Relaxed structures: I4/mmm Ca2ZnN2(001) on F-43m GaAs(100)

5 cells of Ca2ZnN2(001) on 4 of GaAs(100), with [120] along [01-1]; the film is strained by +0.3% and +0.3% in the plane and −0.1% along its normal. The learned potential PET-MAD placed the film on the substrate, for up to three pairs of terminations. DFT then relaxed up to 6 Å on each side of the interface, with the rest of the substrate held and the rest of the film rigid, and the same atoms of each slab alone.

The interface (32 As, 40 Ca, 32 Ga, 40 N and 20 Zn atoms), relaxed in r2SCAN+rVV10:
164
Lattice="0 7.9899 0 -7.9899 0 0 0 0 60.48" pbc="T T F"
Ga 0.001 -0.001 7.402
Ga -3.994 3.994 7.402
As -3.998 1.708 7.496
As -0.006 2.286 7.497
As -0.003 5.703 7.496
As -4.001 6.281 7.497
Ga -5.996 1.995 9.004
Ga -2.002 1.996 9.003
Ga -5.997 5.991 9.003
Ga -2.001 5.99 9.004
As -5.991 3.991 10.451
As -2 3.992 10.452
As -5.995 7.987 10.452
As -1.996 7.986 10.451
Ga -3.995 0 11.859
Ga 0 0 11.859
Ga -3.995 3.995 11.859
Ga 0 3.995 11.859
As -3.995 1.998 13.272
As 0 1.998 13.272
As -3.995 5.992 13.272
As 0 5.992 13.272
Ga -5.992 1.998 14.684
Ga -1.998 1.998 14.684
Ga -5.992 5.992 14.684
Ga -1.998 5.992 14.684
As -5.992 0 16.096
As -1.998 0 16.096
As -5.992 3.995 16.096
As -1.998 3.995 16.096
Ga -3.995 0 17.509
Ga 0 0 17.509
Ga -3.995 3.995 17.509
Ga 0 3.995 17.509
As -3.995 1.998 18.921
As 0 1.998 18.921
As -3.995 5.992 18.921
As 0 5.992 18.921
Ga -5.992 1.998 20.334
Ga -1.998 1.998 20.334
Ga -5.992 5.992 20.334
Ga -1.998 5.992 20.334
As -5.992 0 21.746
As -1.998 0 21.746
As -5.992 3.995 21.746
As -1.998 3.995 21.746
Ga -3.97 0 23.154
Ga -3.989 4.007 23.174
Ga -0.025 3.996 23.154
Ga -0.006 7.979 23.174
As -3.942 1.989 24.569
As -0.054 2.007 24.569
As -3.922 6.014 24.586
As -0.074 5.971 24.585
Ga -5.993 1.999 25.884
Ga -5.993 5.993 25.857
Ga -1.998 1.997 26.097
Ga -1.998 5.993 26.168
As -6.567 7.965 27.25
As -5.42 4.023 27.251
As -2.134 0.046 27.625
As -1.862 3.948 27.624
Ga -4.542 0.229 28.393
Ga -7.445 3.761 28.392
Ca -7.794 1.004 29.921
Ca -4.193 2.983 29.921
Ca -5.993 5.988 30.056
N -5.046 0.425 30.231
N -6.942 3.56 30.23
Ca -2.606 7.547 30.45
Ca -1.39 4.427 30.451
N -1.999 1.993 30.642
N -3.713 5.245 30.647
N -0.284 6.731 30.646
Zn -5.093 0.45 32.109
Zn -6.89 3.533 32.108
Zn -1.997 1.991 32.429
Zn -3.692 5.207 32.437
Zn -0.301 6.766 32.436
N -5.189 0.392 33.937
N -6.791 3.588 33.935
N -1.995 1.99 34.241
N -3.6 5.18 34.239
N -0.39 6.789 34.239
Ca -7.595 1.19 34.319
Ca -4.385 2.791 34.319
Ca -5.99 5.985 34.33
Ca -1.213 4.389 34.375
Ca -2.778 7.581 34.375
Ca -5.191 0.392 36.532
Ca -1.995 1.99 36.532
Ca -6.789 3.588 36.532
Ca -3.593 5.186 36.532
Ca -0.397 6.784 36.532
N -7.589 1.191 36.744
N -4.393 2.789 36.744
N -1.197 4.387 36.744
N -5.991 5.985 36.744
N -2.795 7.583 36.744
Zn -7.588 1.191 38.57
Zn -4.392 2.789 38.57
Zn -1.196 4.387 38.57
Zn -5.99 5.985 38.57
Zn -2.794 7.583 38.57
N -7.588 1.191 40.396
N -4.392 2.789 40.396
N -1.196 4.387 40.396
N -5.99 5.985 40.396
N -2.794 7.583 40.396
Ca -5.191 0.392 40.606
Ca -1.995 1.99 40.606
Ca -6.789 3.588 40.606
Ca -3.593 5.186 40.606
Ca -0.397 6.784 40.606
Ca -7.588 1.191 42.79
Ca -4.392 2.789 42.79
Ca -1.196 4.387 42.79
Ca -5.99 5.985 42.79
Ca -2.794 7.583 42.79
N -5.192 0.392 43.002
N -1.996 1.99 43.002
N -6.79 3.588 43.002
N -3.594 5.186 43.002
N -0.398 6.784 43.002
Zn -5.191 0.392 44.828
Zn -1.995 1.99 44.828
Zn -6.789 3.588 44.828
Zn -3.593 5.186 44.828
Zn -0.397 6.784 44.828
N -5.191 0.392 46.654
N -1.995 1.99 46.654
N -6.789 3.588 46.654
N -3.593 5.186 46.654
N -0.397 6.784 46.654
Ca -7.588 1.191 46.864
Ca -4.392 2.789 46.864
Ca -1.196 4.387 46.864
Ca -5.99 5.985 46.864
Ca -2.794 7.583 46.864
Ca -5.19 0.391 49.028
Ca -1.994 1.989 49.028
Ca -6.788 3.587 49.028
Ca -3.592 5.185 49.028
Ca -0.396 6.783 49.028
N -7.587 1.189 49.231
N -4.391 2.787 49.231
N -1.195 4.385 49.231
N -5.989 5.983 49.231
N -2.793 7.581 49.231
Zn -7.585 1.192 51.05
Zn -4.389 2.79 51.05
Zn -1.193 4.388 51.05
Zn -5.987 5.986 51.05
Zn -2.791 7.584 51.05
N -7.586 1.192 52.877
N -4.39 2.79 52.877
N -1.194 4.388 52.877
N -5.988 5.986 52.877
N -2.792 7.584 52.877
Ca -5.185 0.392 53.114
Ca -1.989 1.99 53.114
Ca -6.783 3.588 53.114
Ca -3.587 5.186 53.114
Ca -0.391 6.784 53.114

The strained slab of I4/mmm Ca2ZnN2(001) alone (40 Ca, 40 N and 20 Zn atoms), relaxed in r2SCAN+rVV10:
100
Lattice="0 7.9899 0 -7.9899 0 0 0 0 35.84" pbc="T T F"
Ca -7.582 1.184 6.52
Ca -4.387 2.783 6.52
Ca -1.191 4.38 6.52
Ca -5.985 5.978 6.52
Ca -2.788 7.577 6.52
N -5.188 0.385 6.728
N -1.992 1.983 6.728
N -6.785 3.581 6.727
N -3.589 5.178 6.727
N -0.394 6.777 6.727
Zn -5.186 0.387 8.553
Zn -1.991 1.985 8.553
Zn -6.784 3.583 8.553
Zn -3.589 5.182 8.553
Zn -0.393 6.779 8.553
N -5.186 0.389 10.373
N -1.991 1.987 10.373
N -6.785 3.585 10.373
N -3.589 5.183 10.373
N -0.393 6.781 10.373
Ca -7.583 1.188 10.587
Ca -4.387 2.786 10.587
Ca -1.192 4.384 10.587
Ca -5.985 5.982 10.587
Ca -2.79 7.58 10.587
Ca -5.186 0.39 12.755
Ca -1.991 1.988 12.755
Ca -6.784 3.586 12.755
Ca -3.589 5.184 12.755
Ca -0.393 6.782 12.755
N -7.585 1.189 12.967
N -4.389 2.787 12.967
N -1.193 4.385 12.967
N -5.987 5.983 12.967
N -2.791 7.581 12.967
Zn -7.584 1.189 14.793
Zn -4.388 2.787 14.793
Zn -1.192 4.385 14.793
Zn -5.986 5.983 14.793
Zn -2.79 7.581 14.793
N -7.584 1.189 16.619
N -4.388 2.787 16.619
N -1.192 4.385 16.619
N -5.986 5.983 16.619
N -2.79 7.581 16.619
Ca -5.186 0.39 16.829
Ca -1.991 1.988 16.829
Ca -6.784 3.586 16.829
Ca -3.589 5.184 16.829
Ca -0.393 6.782 16.829
Ca -7.583 1.189 19.013
Ca -4.388 2.787 19.013
Ca -1.192 4.385 19.013
Ca -5.985 5.983 19.013
Ca -2.79 7.581 19.013
N -5.188 0.39 19.225
N -1.992 1.988 19.225
N -6.786 3.586 19.225
N -3.59 5.184 19.225
N -0.394 6.782 19.225
Zn -5.187 0.39 21.051
Zn -1.991 1.988 21.051
Zn -6.785 3.586 21.051
Zn -3.589 5.184 21.051
Zn -0.393 6.782 21.051
N -5.187 0.39 22.877
N -1.991 1.988 22.877
N -6.785 3.586 22.877
N -3.589 5.184 22.877
N -0.393 6.782 22.877
Ca -7.583 1.189 23.087
Ca -4.387 2.787 23.087
Ca -1.192 4.385 23.087
Ca -5.985 5.983 23.087
Ca -2.79 7.581 23.087
Ca -5.186 0.389 25.251
Ca -1.99 1.987 25.251
Ca -6.784 3.585 25.251
Ca -3.588 5.183 25.251
Ca -0.392 6.781 25.251
N -7.583 1.187 25.454
N -4.387 2.785 25.454
N -1.191 4.383 25.454
N -5.985 5.981 25.454
N -2.789 7.579 25.454
Zn -7.581 1.19 27.273
Zn -4.385 2.788 27.273
Zn -1.189 4.386 27.273
Zn -5.983 5.984 27.273
Zn -2.787 7.582 27.273
N -7.582 1.19 29.1
N -4.386 2.788 29.1
N -1.19 4.386 29.1
N -5.984 5.984 29.1
N -2.788 7.582 29.1
Ca -5.181 0.39 29.337
Ca -1.985 1.988 29.337
Ca -6.779 3.586 29.337
Ca -3.583 5.184 29.337
Ca -0.387 6.782 29.337

The interface (32 As, 40 Ca, 32 Ga, 40 N and 20 Zn atoms), relaxed in r2SCAN+rVV10:
164
Lattice="0 7.9899 0 -7.9899 0 0 0 0 64" pbc="T T F"
As -3.993 1.977 7.705
As -7.988 5.972 7.705
Ga -5.493 1.994 9.49
Ga -2.501 1.994 9.497
Ga -6.496 5.989 9.497
Ga -1.498 5.989 9.49
As -5.992 3.991 10.818
As -1.999 3.994 10.817
As -5.993 7.989 10.817
As -1.997 7.986 10.818
Ga 0 0.022 12.25
Ga -3.995 4.017 12.25
Ga -0.001 3.974 12.249
Ga -3.996 7.969 12.249
As -3.995 1.998 13.665
As 0 1.998 13.665
As -3.995 5.992 13.665
As 0 5.992 13.665
Ga -5.992 1.998 15.077
Ga -1.998 1.998 15.077
Ga -5.992 5.992 15.077
Ga -1.998 5.992 15.077
As -5.992 0 16.489
As -1.998 0 16.489
As -5.992 3.995 16.489
As -1.998 3.995 16.489
Ga -3.995 0 17.902
Ga 0 0 17.902
Ga -3.995 3.995 17.902
Ga 0 3.995 17.902
As -3.995 1.998 19.314
As 0 1.998 19.314
As -3.995 5.992 19.314
As 0 5.992 19.314
Ga -5.992 1.998 20.727
Ga -1.998 1.998 20.727
Ga -5.992 5.992 20.727
Ga -1.998 5.992 20.727
As -5.992 0 22.139
As -1.998 0 22.139
As -5.992 3.995 22.139
As -1.998 3.995 22.139
Ga -3.995 0 23.552
Ga 0 0 23.552
Ga -3.995 3.995 23.552
Ga 0 3.995 23.552
As -7.962 1.998 24.978
As -3.992 1.997 24.962
As -4.016 5.982 25.01
As -0.001 5.985 24.979
Ga -5.954 2.008 26.423
Ga -1.998 1.983 26.362
Ga -1.983 5.962 26.418
Ga -6.035 5.965 26.464
As -1.929 0.002 27.796
As -1.899 3.933 27.834
As -6.04 0.013 27.877
As -6.04 3.961 27.936
Ga -3.926 4.447 29.018
Ga -3.96 7.582 29.027
Ga -0.027 0.613 29.266
Ga -0.025 3.096 29.264
As -3.592 6.026 30.729
As -0.863 1.616 31.45
Ca -6.283 0.433 33.051
Ca -7.876 3.882 33.139
Ca -1.683 6.772 33.054
Ca -3.314 2.178 33.161
N -0.735 1.211 33.266
Ca -4.796 5.319 33.295
N -5.617 2.918 33.508
N -7.182 6.164 33.502
N -2.334 4.426 33.564
N -3.941 7.755 33.551
Zn -0.769 1.319 35.137
Zn -5.604 2.879 35.323
Zn -7.2 6.146 35.319
Zn -2.345 4.461 35.365
Zn -3.952 7.735 35.355
N -0.778 1.306 36.95
N -5.576 2.891 37.146
N -7.177 6.099 37.141
N -2.374 4.496 37.182
N -3.972 7.693 37.174
Ca -6.355 0.494 37.324
Ca -3.189 2.108 37.33
Ca -7.961 3.715 37.327
Ca -4.771 5.296 37.344
Ca -1.589 6.879 37.324
Ca -0.778 1.301 39.508
Ca -5.572 2.899 39.508
Ca -2.376 4.497 39.508
Ca -7.17 6.095 39.508
Ca -3.974 7.693 39.508
N -6.372 0.502 39.72
N -3.176 2.1 39.72
N -7.97 3.698 39.72
N -4.774 5.296 39.72
N -1.578 6.894 39.72
Zn -6.371 0.502 41.546
Zn -3.175 2.1 41.546
Zn -7.969 3.698 41.546
Zn -4.773 5.296 41.546
Zn -1.577 6.894 41.546
N -6.371 0.502 43.373
N -3.175 2.1 43.373
N -7.969 3.698 43.373
N -4.773 5.296 43.373
N -1.577 6.894 43.373
Ca -0.778 1.301 43.583
Ca -5.572 2.899 43.583
Ca -2.376 4.497 43.583
Ca -7.17 6.095 43.583
Ca -3.974 7.693 43.583
Ca -6.371 0.502 45.767
Ca -3.175 2.1 45.767
Ca -7.969 3.698 45.767
Ca -4.773 5.296 45.767
Ca -1.577 6.894 45.767
N -0.779 1.301 45.979
N -5.573 2.899 45.979
N -2.377 4.497 45.979
N -7.171 6.095 45.979
N -3.975 7.693 45.979
Zn -0.778 1.301 47.805
Zn -5.572 2.899 47.805
Zn -2.376 4.497 47.805
Zn -7.17 6.095 47.805
Zn -3.974 7.693 47.805
N -0.778 1.301 49.631
N -5.572 2.899 49.631
N -2.376 4.497 49.631
N -7.17 6.095 49.631
N -3.974 7.693 49.631
Ca -6.371 0.502 49.841
Ca -3.175 2.1 49.841
Ca -7.969 3.698 49.841
Ca -4.773 5.296 49.841
Ca -1.577 6.894 49.841
Ca -0.777 1.3 52.005
Ca -5.571 2.898 52.005
Ca -2.375 4.496 52.005
Ca -7.169 6.094 52.005
Ca -3.973 7.692 52.005
N -6.37 0.5 52.207
N -3.174 2.098 52.207
N -7.968 3.696 52.207
N -4.772 5.294 52.207
N -1.577 6.892 52.207
Zn -6.368 0.503 54.027
Zn -3.172 2.101 54.027
Zn -7.966 3.699 54.027
Zn -4.77 5.297 54.027
Zn -1.574 6.895 54.027
N -6.369 0.503 55.853
N -3.173 2.101 55.853
N -7.967 3.699 55.853
N -4.771 5.297 55.853
N -1.575 6.895 55.853
Ca -0.772 1.301 56.091
Ca -5.566 2.899 56.091
Ca -2.37 4.497 56.091
Ca -7.164 6.095 56.091
Ca -3.968 7.693 56.091
